Relaxed structures from a DFT study of an O vacancy near the interface of HfO2/SiO2 on Si(001)

They can include metastable forms and reference structures, such as a clean host or a free molecule. Learned potentials proposed many of the starting structures, and made any amorphous part.

A periodic cell (H4Hf33O129Si122, charge +1, net moment 1 μB), relaxed in r2SCAN:
288
Lattice="10.8885 0 0 0 10.8885 0 1.0762 -0.3654 37.9438" pbc="T T T"
O 2.859 2.737 0.102
O 8.328 8.117 0.163
Si 4.04 3.859 0.272
Si 9.468 9.276 0.257
Si 1.601 1.739 0.401
Si 2.015 7.061 0.379
Si 4.112 9.396 0.403
Si 7.212 6.977 0.483
Si 7.52 1.804 0.563
Si 9.189 3.584 0.588
Si 0.249 8.157 1.536
Si 2.834 0.059 1.599
Si 5.68 2.787 1.639
Si 8.491 0.026 1.707
Si 3.04 5.468 1.71
Si 5.642 8.202 1.726
Si 0.111 2.773 1.835
Si 8.319 5.392 1.782
Si 4.277 1.386 2.964
Si 9.791 6.802 2.988
Si 1.538 9.542 2.989
Si 7.04 9.579 3.037
Si 6.934 4.112 3.144
Si 1.568 4.165 3.059
Si 4.354 6.812 3.117
Si 9.794 1.304 3.181
Si 5.635 0.035 4.373
Si 2.935 2.746 4.366
Si 8.356 2.714 4.428
Si 0.222 5.497 4.43
Si 2.92 8.197 4.374
Si 8.41 8.174 4.36
Si 0.265 -0.042 4.484
Si 5.655 5.475 4.524
Si 1.613 1.381 5.781
Si 6.987 1.372 5.771
Si 4.257 4.09 5.792
Si 9.739 4.1 5.766
Si 7.064 6.845 5.797
Si 1.575 6.855 5.773
Si 9.74 9.507 5.786
Si 4.291 9.551 5.754
Si 8.366 0.006 7.105
Si 0.219 2.737 7.124
Si 5.641 2.739 7.13
Si 2.916 5.481 7.126
Si 5.667 8.2 7.13
Si 2.957 0.026 7.153
Si 8.398 5.459 7.156
Si 0.21 8.169 7.155
Si 4.319 1.389 8.518
Si 9.721 1.37 8.469
Si 1.566 4.125 8.485
Si 7.003 4.092 8.492
Si 4.298 6.819 8.486
Si 9.749 6.818 8.531
Si 1.573 9.538 8.494
Si 7.031 9.557 8.498
Si 11.06 -0.011 9.826
Si 8.351 2.716 9.846
Si 2.957 2.793 9.833
Si 5.697 0.034 9.865
Si 5.65 5.455 9.856
Si 11.103 5.453 9.88
Si 2.953 8.188 9.852
Si 8.371 8.189 9.873
Si 1.563 1.391 11.075
Si 9.688 4.093 11.191
Si 1.587 6.83 11.218
Si 6.99 6.828 11.217
Si 4.354 9.546 11.195
Si 7.03 1.369 11.284
Si 4.318 4.115 11.27
Si 9.709 9.548 11.267
Si 2.967 0.095 12.404
Si 11.061 2.666 12.437
Si 2.965 5.523 12.608
Si 8.343 5.474 12.566
Si 5.679 8.192 12.628
Si 11.112 8.184 12.581
Si 8.333 -0.026 12.697
Si 5.679 2.738 12.654
Si 1.528 4.05 13.719
Si 1.668 9.618 13.754
Si 4.282 1.323 13.933
Si 9.783 1.339 13.939
Si 9.732 6.823 13.932
Si 7.017 4.136 14.02
Si 4.254 6.93 14.05
Si 7 9.494 14.152
Si 2.625 2.522 15.069
Si 10.934 5.192 15.079
Si 0.558 0.197 15.171
Si 8.723 2.99 15.192
Si 3.284 8.786 15.226
Si 5.097 10.412 15.245
Si 5.855 5.776 15.305
Si 8.234 7.857 15.451
O 1.573 1.398 15.632
O 9.844 4.095 15.707
O 7.058 6.775 15.785
H 0.834 5.825 16.162
O 3.062 3.334 16.416
O 8.14 2.229 16.524
H 5.371 -0.046 16.648
O 11.195 10.261 16.578
O 5.115 5.398 16.714
O 2.5 8.671 16.704
O 8.909 8.125 16.942
Si 1.282 9.37 17.536
Si 7.835 2.729 18.024
Si 2.577 3.403 17.951
O 6.449 3.562 17.984
O 10 5.925 17.984
O 1.046 3.986 18.067
Si 5.288 4.676 18.131
Si 9.782 7.523 18.172
O 11.229 8.246 18.228
O 9.202 3.476 18.539
O 2.659 1.928 18.594
O 3.797 4.246 18.648
Si 10.481 4.507 18.621
O 1.943 10.271 18.718
O 7.443 1.484 18.964
O 5.905 5.637 19.294
Si 2.032 0.783 19.52
O 9.009 7.771 19.617
O 11.411 1.297 19.882
O 6.606 10.078 20.03
O 10.723 4.774 20.198
Si 7.492 0.551 20.26
O 9.085 0.243 20.473
Si 6.357 5.242 20.794
O 2.878 0.618 20.893
Si 10.338 1.069 21.036
O 7.798 4.587 21.085
Si 9.217 8.029 21.2
O 5.242 4.227 21.433
Hf 5.951 8.811 21.358
O 6.351 6.706 21.526
O 10.45 8.934 21.549
O 7.044 1.241 21.648
Hf 9.703 4.494 21.781
O 3.164 5.813 21.754
O 9.988 2.446 21.892
O 4.045 8.266 21.964
O 7.87 8.608 22.029
O 9.329 6.613 22.066
O 2.842 3.187 22.207
Si 3.869 4.423 22.217
O 10.989 0.329 22.333
Si 2.959 7.205 22.539
O 5.341 10.32 22.598
O 1.425 7.586 22.663
Hf 3.151 1.062 22.783
O 11.255 4.767 23.137
Hf 11.519 9.38 23.151
Hf 7.602 6.679 23.315
O 2.532 9.995 23.313
Hf 6.57 0.883 23.535
O 4.898 1.998 23.592
O 1.58 1.83 23.735
O 6.481 5.048 23.806
O 3.857 4.639 23.878
Hf 10.426 1.599 23.967
O 8.408 2.01 24.012
O 8.855 4.894 23.96
O 5.93 7.676 24.033
Hf 1.852 3.852 24.159
O 3.441 7.245 24.172
Hf 4.449 9.242 24.171
Hf 10.411 6.028 24.701
O 10.63 10.609 24.711
O 8.836 7.498 24.753
O 6.25 10.173 24.889
Hf 7.505 3.633 25.014
Hf 5.091 5.955 24.992
O 3.737 0.342 25.057
O 11.02 3.132 25.276
O 1.426 5.664 25.33
O 6.579 1.698 25.546
Hf 4.549 2.235 25.717
O 2.716 3.054 25.899
O 5.609 4.037 25.932
Hf 2.301 7.305 26.139
O 3.807 8.81 26.114
O 6.766 6.284 26.295
O 8.636 9.778 26.507
O 3.83 6.009 26.562
O 9.85 6.001 26.581
Hf 6.851 -0.244 26.756
O 1.464 0.772 26.821
Hf 8.347 7.601 26.78
O 1.29 9.082 26.801
Hf 10.549 10.432 26.802
O 8.025 3.769 26.897
Hf 3.053 10.507 26.931
O 9.935 1.46 27.006
Hf 0.961 2.715 27.18
O 4.686 0.931 27.35
O 6.552 8.813 27.551
Hf 6.55 4.925 27.89
O 10.001 7.935 28.02
O 2.04 6.914 28.138
O 7.278 1.14 28.181
O 10.408 3.913 28.196
O 2.258 3.79 28.34
Hf 8.892 2.492 28.378
O 4.928 3.693 28.453
O 8.057 6.189 28.526
Hf 3.458 5.429 28.566
Hf 9.976 5.841 28.768
O 5.288 6.387 28.863
O 2.741 9.754 28.87
O 10.635 10.329 28.854
Hf 0.846 8.503 28.994
Hf 5.611 1.89 29.206
O 0.93 1.855 29.325
O 7.321 3.481 29.39
Hf 5.801 8.338 29.389
O 5.423 10.49 29.624
O 3.742 1.512 29.886
O 11.096 6.918 30.104
Hf 2.35 2.948 30.227
O 9.292 1.879 30.261
O 2.946 5.078 30.415
O 7.411 8.212 30.366
Hf 3.629 10.366 30.52
Hf 10.903 0.48 30.59
O 9.548 4.677 30.721
O 4.417 8.477 30.864
O 0.89 9.353 30.884
O 5.848 2.518 31.223
Hf 7.934 3.248 31.405
O 1.945 0.859 31.583
O 1.045 3.683 31.652
Si 7.723 8.391 31.945
Si 10.572 4.507 31.956
O 3.484 3.347 32.097
O 7.071 4.927 32.063
O 2.402 7.195 32.247
O 9.181 7.818 32.199
Hf 11.171 7.861 32.168
O 9.88 0.098 32.269
O 7.473 9.938 32.314
Si 4.834 2.582 32.512
Hf 2.517 5.167 32.496
O 7.797 1.692 32.599
O 11.239 5.808 32.629
O 6.497 7.579 32.739
O 3.19 9.823 32.666
O 4.273 1.078 32.832
Si 8.407 0.242 32.924
O 4.723 5.932 32.944
Si 2.746 0.465 32.979
O 9.734 3.594 33.041
Hf 4.056 7.942 32.96
Si 6.375 5.928 33.093
O 5.451 3.293 33.836
O 11.192 8.732 33.93
O 1.926 0.773 34.294
O 2.439 5.202 34.441
O 8.262 0.07 34.541
O 7.189 5.832 34.496
Si 9.972 3.437 34.716
O 3.412 7.619 34.802
O 11.5 2.876 35.028
O 8.768 2.515 35.228
O 9.255 7.47 35.222
O 3.483 2.532 35.291
O 9.64 4.918 35.254
Si 1.951 1.953 35.428
Si 5.111 2.789 35.375
Si 10.746 8.15 35.369
O 6.191 1.556 35.515
Si 8.487 6.062 35.469
Si 2.439 6.463 35.458
Si 7.806 1.241 35.562
O 11.818 6.99 35.714
O 5.438 3.808 36.601
O 10.805 9.235 36.597
O 1.86 1.272 36.889
O 2.866 5.9 36.913
O 7.869 5.993 36.963
O 8.167 0.787 37.053
H 5.834 9.6 37.132
H 10.739 3.629 37.192
O 4.104 7.895 37.865

A periodic cell (H4Hf33O129Si122, charge +2), relaxed in r2SCAN:
288
Lattice="10.8885 0 0 0 10.8885 0 1.0762 -0.3654 37.9438" pbc="T T T"
O 2.849 2.732 0.075
O 8.323 8.108 0.136
Si 4.034 3.85 0.263
Si 9.459 9.271 0.257
Si 1.601 1.727 0.403
Si 2.011 7.065 0.393
Si 4.106 9.394 0.395
Si 7.206 6.974 0.48
Si 7.513 1.795 0.578
Si 9.18 3.576 0.585
Si 0.242 8.16 1.538
Si 2.835 0.056 1.599
Si 5.671 2.786 1.638
Si 8.489 0.02 1.713
Si 3.042 5.465 1.706
Si 5.638 8.203 1.719
Si 0.109 2.772 1.826
Si 8.316 5.391 1.774
Si 4.271 1.388 2.963
Si 9.784 6.803 2.984
Si 1.533 9.546 2.987
Si 7.033 9.577 3.035
Si 6.929 4.115 3.138
Si 1.563 4.166 3.051
Si 4.353 6.813 3.112
Si 9.794 1.306 3.178
Si 5.631 0.039 4.368
Si 8.353 2.719 4.42
Si 2.93 2.751 4.361
Si 0.219 5.502 4.422
Si 2.918 8.2 4.367
Si 8.405 8.176 4.356
Si 0.264 -0.036 4.482
Si 5.654 5.48 4.519
Si 4.285 9.558 5.747
Si 1.61 1.39 5.777
Si 6.982 1.38 5.763
Si 4.253 4.098 5.783
Si 9.734 4.107 5.757
Si 1.57 6.861 5.764
Si 7.06 6.851 5.792
Si 9.735 9.514 5.778
Si 2.954 0.036 7.146
Si 8.363 0.016 7.095
Si 0.215 2.748 7.116
Si 5.637 2.748 7.12
Si 2.912 5.49 7.115
Si 8.396 5.468 7.149
Si 0.207 8.178 7.146
Si 5.663 8.209 7.122
Si 4.314 1.401 8.511
Si 9.716 1.382 8.458
Si 1.562 4.138 8.475
Si 6.997 4.104 8.48
Si 4.292 6.831 8.474
Si 9.744 6.831 8.523
Si 1.568 9.55 8.483
Si 7.026 9.571 8.486
Si 11.056 0.004 9.814
Si 8.346 2.73 9.831
Si 2.951 2.808 9.823
Si 5.645 5.47 9.843
Si 2.949 8.202 9.84
Si 5.694 0.048 9.854
Si 11.102 5.469 9.868
Si 8.368 8.207 9.861
Si 1.555 1.407 11.065
Si 9.683 4.11 11.171
Si 1.584 6.848 11.206
Si 6.982 6.849 11.199
Si 4.347 9.562 11.182
Si 7.028 1.385 11.27
Si 4.311 4.133 11.257
Si 9.705 9.567 11.256
Si 2.963 0.113 12.391
Si 11.051 2.685 12.424
Si 8.342 5.498 12.539
Si 5.676 2.757 12.634
Si 2.96 5.543 12.597
Si 5.672 8.21 12.616
Si 11.111 8.206 12.568
Si 8.331 -0.003 12.687
Si 1.517 4.072 13.702
Si 1.663 9.642 13.747
Si 4.281 1.343 13.914
Si 9.774 1.367 13.935
Si 9.725 6.845 13.911
Si 7.015 4.164 13.986
Si 4.246 6.95 14.042
Si 6.992 9.519 14.133
Si 2.624 2.546 15.04
Si 10.924 5.217 15.061
Si 0.557 0.232 15.158
Si 8.711 3.031 15.174
Si 3.282 8.814 15.216
Si 5.094 10.438 15.231
Si 5.862 5.798 15.277
Si 8.225 7.884 15.421
O 1.576 1.428 15.631
O 9.835 4.126 15.714
O 7.057 6.798 15.775
H 0.82 5.859 16.144
O 3.078 3.376 16.378
O 8.09 2.296 16.51
H 5.368 -0.021 16.636
O 11.187 10.297 16.572
O 5.144 5.391 16.694
O 2.504 8.711 16.707
O 8.903 8.158 16.919
Si 1.273 9.401 17.517
Si 2.579 3.449 17.902
Si 7.826 2.757 18.022
O 1.044 4.018 18.021
O 9.978 5.955 17.984
O 6.443 3.592 18.09
Si 5.281 4.715 18.128
Si 9.774 7.558 18.141
O 11.224 8.273 18.217
O 2.661 1.97 18.546
O 9.206 3.486 18.539
O 3.781 4.295 18.632
Si 10.481 4.528 18.577
O 1.909 10.306 18.723
O 7.469 1.474 18.936
O 5.87 5.715 19.288
Si 2.01 0.843 19.465
O 9.001 7.825 19.595
O 11.389 1.385 19.824
O 6.621 10.069 20.033
Si 7.492 0.556 20.236
O 10.748 4.78 20.162
O 9.086 0.251 20.486
Si 6.35 5.276 20.765
O 2.849 0.702 20.856
Si 10.326 1.135 20.975
O 7.776 4.589 21.047
Si 9.216 8.048 21.175
Hf 5.963 8.796 21.346
O 5.193 4.308 21.41
O 6.367 6.719 21.547
O 10.478 8.923 21.544
O 7.026 1.257 21.619
Hf 9.698 4.534 21.721
O 3.043 5.872 21.825
O 9.941 2.469 21.885
O 9.295 6.611 22.004
O 7.885 8.629 22.044
O 4.029 8.275 22.059
O 2.814 3.246 22.209
Si 3.833 4.495 22.204
O 11.05 0.423 22.258
O 5.37 10.297 22.583
Hf 3.118 1.125 22.735
Si 2.922 7.245 22.659
O 1.41 7.67 22.989
O 11.249 4.729 23.113
Hf 11.516 9.524 23.098
Hf 7.644 6.667 23.322
O 2.537 10.083 23.261
Hf 6.551 0.878 23.494
O 4.87 1.995 23.558
O 1.562 1.893 23.781
O 6.488 5.056 23.81
Hf 10.408 1.672 23.916
O 3.868 4.676 23.87
O 8.813 4.725 23.888
O 8.393 1.935 24.024
Hf 1.886 3.902 24.14
O 6.008 7.677 24.077
Hf 4.483 9.264 24.179
O 3.512 7.258 24.25
O 10.615 10.634 24.63
O 9.023 7.285 24.795
Hf 10.319 5.593 24.908
O 6.277 10.159 24.869
Hf 7.431 3.562 25.017
Hf 5.139 5.956 25.013
O 3.756 0.319 25.061
O 10.954 3.343 25.299
O 1.415 5.789 25.285
O 6.529 1.673 25.526
Hf 4.511 2.221 25.706
O 2.682 3.086 25.895
O 5.576 4.01 25.923
Hf 2.402 7.285 26.191
O 3.87 8.825 26.16
O 6.81 6.23 26.313
O 8.705 9.693 26.445
O 3.871 5.966 26.595
O 1.249 9.009 26.652
Hf 6.942 10.568 26.717
O 1.47 0.766 26.772
O 9.815 5.841 26.763
Hf 8.392 7.518 26.828
Hf 10.588 10.443 26.765
O 9.936 1.461 26.927
O 8.007 3.715 26.878
Hf 3.076 10.516 26.945
Hf 0.962 2.711 27.215
O 4.607 0.986 27.364
O 6.623 8.771 27.544
Hf 6.556 4.889 27.926
O 7.259 1.076 28.149
O 9.993 7.849 28.074
O 2.12 6.938 28.175
O 10.39 3.836 28.266
Hf 8.875 2.424 28.367
O 2.244 3.778 28.359
O 4.928 3.681 28.483
Hf 3.484 5.398 28.62
O 8.021 6.16 28.598
O 2.676 9.747 28.847
O 10.635 10.292 28.791
Hf 9.934 5.755 28.899
O 5.302 6.365 28.876
Hf 0.826 8.44 28.997
Hf 5.591 1.844 29.2
O 0.942 1.8 29.295
O 7.334 3.43 29.378
Hf 5.811 8.322 29.386
O 5.386 10.452 29.567
O 3.735 1.478 29.898
O 11.141 6.844 30.121
O 9.284 1.813 30.238
Hf 2.337 2.907 30.25
O 2.949 5.026 30.442
O 7.415 8.228 30.367
Hf 3.6 10.324 30.507
Hf 10.892 0.428 30.577
O 9.537 4.631 30.766
O 4.405 8.45 30.837
O 11.728 9.304 30.864
O 5.842 2.463 31.212
Hf 7.922 3.192 31.423
O 1.922 0.814 31.565
O 1.031 3.633 31.665
Si 10.567 4.456 32.004
Si 7.727 8.343 31.955
O 3.474 3.29 32.104
O 7.046 4.868 32.052
O 2.4 7.145 32.247
O 9.182 7.742 32.172
Hf 11.174 7.812 32.195
O 9.88 0.06 32.255
O 7.486 9.879 32.361
Si 4.828 2.52 32.51
Hf 2.524 5.119 32.535
O 7.791 1.633 32.592
O 3.151 9.772 32.635
O 11.238 5.76 32.659
O 6.487 7.522 32.711
O 4.26 1.01 32.797
Si 8.418 0.195 32.947
O 4.71 5.887 32.946
Si 2.725 0.417 32.97
Hf 4.05 7.902 32.965
O 9.714 3.542 33.063
Si 6.365 5.875 33.092
O 5.452 3.233 33.823
O 11.171 8.716 33.923
O 1.911 0.737 34.281
O 2.44 5.176 34.465
O 7.193 5.792 34.481
O 8.289 0.046 34.56
Si 9.962 3.401 34.751
O 3.407 7.593 34.792
O 11.496 2.838 35.023
O 8.747 2.492 35.247
O 9.247 7.445 35.199
O 3.48 2.488 35.261
O 9.638 4.894 35.253
Si 1.947 1.913 35.428
Si 5.107 2.744 35.376
Si 10.729 8.136 35.374
O 6.184 1.508 35.508
Si 8.482 6.037 35.472
Si 2.431 6.447 35.477
Si 7.8 1.206 35.586
O 11.81 6.978 35.694
O 5.437 3.78 36.58
O 10.796 9.227 36.587
O 1.862 1.235 36.883
O 2.855 5.895 36.926
O 7.856 5.983 36.957
O 8.156 0.758 37.072
H 5.822 9.596 37.119
H 10.719 3.611 37.179
O 4.096 7.894 37.852

A periodic cell (H4Hf33O129Si122), relaxed in r2SCAN:
288
Lattice="10.8885 0 0 0 10.8885 0 1.0762 -0.3654 37.9438" pbc="T T T"
O 2.863 2.738 0.131
O 8.326 8.12 0.186
Si 4.043 3.862 0.276
Si 9.471 9.275 0.254
Si 1.6 1.742 0.406
Si 2.013 7.055 0.366
Si 4.112 9.395 0.408
Si 7.21 6.978 0.484
Si 7.521 1.804 0.555
Si 9.191 3.586 0.592
Si 0.25 8.153 1.533
Si 2.834 0.059 1.603
Si 5.684 2.786 1.641
Si 8.493 0.027 1.704
Si 3.038 5.47 1.711
Si 5.641 8.201 1.732
Si 0.11 2.772 1.843
Si 8.317 5.391 1.786
Si 4.279 1.384 2.966
Si 9.792 6.8 2.989
Si 1.537 9.537 2.989
Si 7.042 9.579 3.037
Si 6.935 4.109 3.148
Si 1.569 4.165 3.062
Si 4.351 6.811 3.12
Si 9.791 1.302 3.185
Si 5.636 0.033 4.375
Si 2.936 2.744 4.368
Si 8.356 2.712 4.433
Si 0.221 5.495 4.433
Si 2.919 8.195 4.378
Si 8.41 8.172 4.361
Si 5.652 5.472 4.526
Si 0.263 10.842 4.485
Si 1.613 1.378 5.782
Si 6.987 1.369 5.776
Si 4.257 4.087 5.795
Si 9.739 4.097 5.769
Si 7.064 6.842 5.798
Si 1.574 6.851 5.777
Si 4.291 9.548 5.757
Si 9.741 9.504 5.789
Si 8.366 0.001 7.109
Si 0.219 2.732 7.127
Si 5.641 2.735 7.134
Si 2.915 5.476 7.13
Si 5.667 8.195 7.133
Si 2.956 0.022 7.155
Si 8.398 5.455 7.159
Si 0.21 8.164 7.159
Si 4.318 1.384 8.522
Si 9.721 1.365 8.474
Si 1.566 4.119 8.489
Si 7.003 4.087 8.496
Si 4.298 6.814 8.49
Si 9.748 6.812 8.535
Si 1.574 9.533 8.497
Si 7.032 9.551 8.502
Si 11.06 -0.017 9.831
Si 2.957 2.788 9.837
Si 5.696 0.028 9.868
Si 8.351 2.71 9.851
Si 5.651 5.449 9.862
Si 11.101 5.446 9.884
Si 2.953 8.183 9.857
Si 8.371 8.181 9.878
Si 1.564 1.384 11.078
Si 9.687 4.086 11.198
Si 1.587 6.822 11.22
Si 6.992 6.819 11.225
Si 4.355 9.54 11.2
Si 7.029 1.362 11.289
Si 4.319 4.108 11.275
Si 9.709 9.54 11.27
Si 2.968 0.088 12.408
Si 11.062 2.658 12.441
Si 2.965 5.516 12.611
Si 8.341 5.463 12.578
Si 5.681 8.184 12.635
Si 11.111 8.174 12.584
Si 8.331 -0.036 12.701
Si 5.678 2.731 12.662
Si 1.53 4.042 13.723
Si 1.669 9.608 13.754
Si 4.281 1.314 13.94
Si 9.784 1.326 13.938
Si 9.733 6.815 13.94
Si 7.014 4.124 14.034
Si 4.254 6.921 14.053
Si 7.002 9.484 14.161
Si 2.623 2.515 15.079
Si 10.937 5.183 15.085
Si 0.557 0.181 15.175
Si 8.725 2.97 15.199
Si 3.281 8.775 15.23
Si 5.096 10.402 15.25
Si 5.848 5.766 15.318
Si 8.238 7.846 15.466
O 1.568 1.387 15.621
O 9.844 4.083 15.692
O 7.056 6.766 15.778
H 0.84 5.812 16.166
O 3.051 3.324 16.422
O 8.161 2.196 16.525
O 11.198 10.245 16.576
H 5.37 -0.054 16.651
O 5.1 5.404 16.721
O 2.493 8.652 16.697
O 8.912 8.108 16.949
Si 1.285 9.358 17.546
O 6.458 3.557 17.915
Si 7.841 2.72 18.023
Si 2.574 3.384 17.968
O 10.012 5.915 17.982
O 1.049 3.978 18.077
Si 5.294 4.657 18.132
Si 9.783 7.508 18.192
O 11.228 8.237 18.228
O 9.207 3.473 18.517
O 2.658 1.904 18.592
O 3.807 4.22 18.646
Si 10.484 4.501 18.646
O 1.963 10.259 18.707
O 7.427 1.497 18.972
O 5.922 5.598 19.294
Si 2.05 0.76 19.541
O 9.003 7.755 19.622
O 11.432 1.261 19.905
O 6.626 10.076 20.005
O 10.716 4.766 20.214
Si 7.506 0.545 20.261
O 9.101 0.245 20.44
Si 6.375 5.213 20.804
O 2.911 0.588 20.894
Si 10.355 1.032 21.062
O 7.818 4.554 21.065
Si 9.211 8.012 21.215
Hf 5.978 8.811 21.349
O 5.28 4.175 21.439
O 6.369 6.684 21.512
O 10.417 8.94 21.559
O 7.065 1.224 21.652
O 3.248 5.776 21.697
Hf 9.703 4.474 21.818
O 10.006 2.43 21.884
O 4.1 8.254 21.889
O 7.869 8.596 22.04
O 9.323 6.598 22.068
O 2.855 3.16 22.186
Si 3.895 4.381 22.212
O 1.502 7.623 22.343
O 10.974 0.285 22.362
Si 3.009 7.189 22.432
O 5.358 10.312 22.592
Hf 3.151 1.04 22.802
O 11.273 4.795 23.134
Hf 0.671 9.249 23.154
Hf 7.597 6.662 23.326
O 2.556 9.963 23.317
Hf 6.574 0.876 23.543
O 4.902 1.989 23.59
O 1.581 1.822 23.722
O 6.467 5.039 23.816
O 3.85 4.615 23.869
O 8.854 4.909 23.937
Hf 10.43 1.562 23.966
O 8.407 2.016 24.004
O 5.896 7.66 24.02
O 3.398 7.229 24.09
Hf 4.438 9.222 24.15
Hf 1.841 3.846 24.161
Hf 10.454 6.096 24.692
O 10.641 10.623 24.745
O 8.749 7.496 24.771
O 6.233 10.173 24.894
Hf 7.515 3.643 25.003
Hf 5.054 5.957 24.986
O 3.725 0.358 25.057
O 11.018 3.095 25.269
O 1.408 5.588 25.368
O 6.584 1.7 25.547
Hf 4.549 2.239 25.717
O 2.715 3.04 25.898
O 5.604 4.041 25.937
Hf 2.197 7.347 26.055
O 3.753 8.803 26.063
O 6.72 6.306 26.312
O 3.78 6.029 26.526
O 8.612 9.789 26.519
O 9.855 6.058 26.579
Hf 6.832 -0.224 26.757
O 1.465 0.782 26.849
Hf 8.327 7.613 26.771
Hf 10.536 10.419 26.788
O 8.016 3.786 26.895
O 1.297 9.121 26.866
Hf 3.041 10.504 26.916
O 9.933 1.459 27.035
Hf 0.95 2.721 27.161
O 4.693 0.927 27.352
O 6.511 8.84 27.559
Hf 6.526 4.94 27.88
O 9.977 7.978 28.039
O 1.95 6.902 28.093
O 7.272 1.158 28.187
O 10.402 3.934 28.19
O 2.251 3.802 28.325
Hf 8.887 2.515 28.368
O 4.915 3.696 28.452
Hf 3.403 5.473 28.507
O 8.053 6.186 28.523
Hf 9.983 5.876 28.737
O 5.247 6.407 28.851
O 2.776 9.744 28.874
O 10.638 10.352 28.873
Hf 0.843 8.528 28.989
Hf 5.606 1.906 29.2
O 0.929 1.883 29.347
O 7.306 3.491 29.395
Hf 5.78 8.347 29.386
O 5.421 10.505 29.653
O 3.738 1.527 29.896
O 11.077 6.949 30.119
Hf 2.36 2.981 30.207
O 9.283 1.898 30.264
O 2.923 5.117 30.391
O 7.392 8.211 30.368
Hf 3.623 10.383 30.523
Hf 10.903 0.506 30.584
O 9.545 4.681 30.734
O 4.417 8.49 30.887
O 0.918 9.376 30.892
O 5.853 2.527 31.233
Hf 7.934 3.263 31.387
O 1.951 0.874 31.601
O 1.058 3.703 31.655
Si 7.715 8.416 31.938
Si 10.579 4.52 31.956
O 3.5 3.387 32.083
O 7.079 4.944 32.072
Hf 11.167 7.881 32.144
O 9.176 7.856 32.208
O 9.882 0.111 32.274
O 2.4 7.223 32.255
O 7.465 9.966 32.303
Si 4.837 2.61 32.512
Hf 2.516 5.195 32.465
O 7.808 1.722 32.617
O 11.238 5.828 32.626
O 3.211 9.848 32.696
O 6.505 7.604 32.756
Si 8.407 0.263 32.914
O 4.269 1.121 32.873
O 4.729 5.955 32.944
Si 2.751 0.487 32.989
Hf 4.059 7.964 32.955
O 9.759 3.607 33.059
Si 6.379 5.95 33.091
O 5.447 3.322 33.846
O 11.2 8.733 33.933
O 1.928 0.79 34.31
O 2.44 5.211 34.425
O 8.259 0.08 34.537
O 7.188 5.846 34.505
Si 9.981 3.45 34.72
O 3.418 7.63 34.814
O 11.507 2.893 35.061
O 8.786 2.522 35.249
O 9.259 7.476 35.24
O 3.487 2.55 35.323
O 9.639 4.924 35.277
Si 1.956 1.968 35.436
Si 5.114 2.807 35.373
Si 2.445 6.466 35.442
Si 10.756 8.149 35.362
O 6.198 1.578 35.523
Si 8.486 6.07 35.469
Si 7.811 1.252 35.554
O 11.825 6.993 35.731
O 5.44 3.815 36.615
O 10.807 9.234 36.602
O 1.862 1.279 36.901
O 2.872 5.896 36.904
O 7.865 6.001 36.969
O 8.163 0.789 37.052
H 5.837 9.601 37.141
H 10.754 3.642 37.207
O 4.105 7.894 37.876
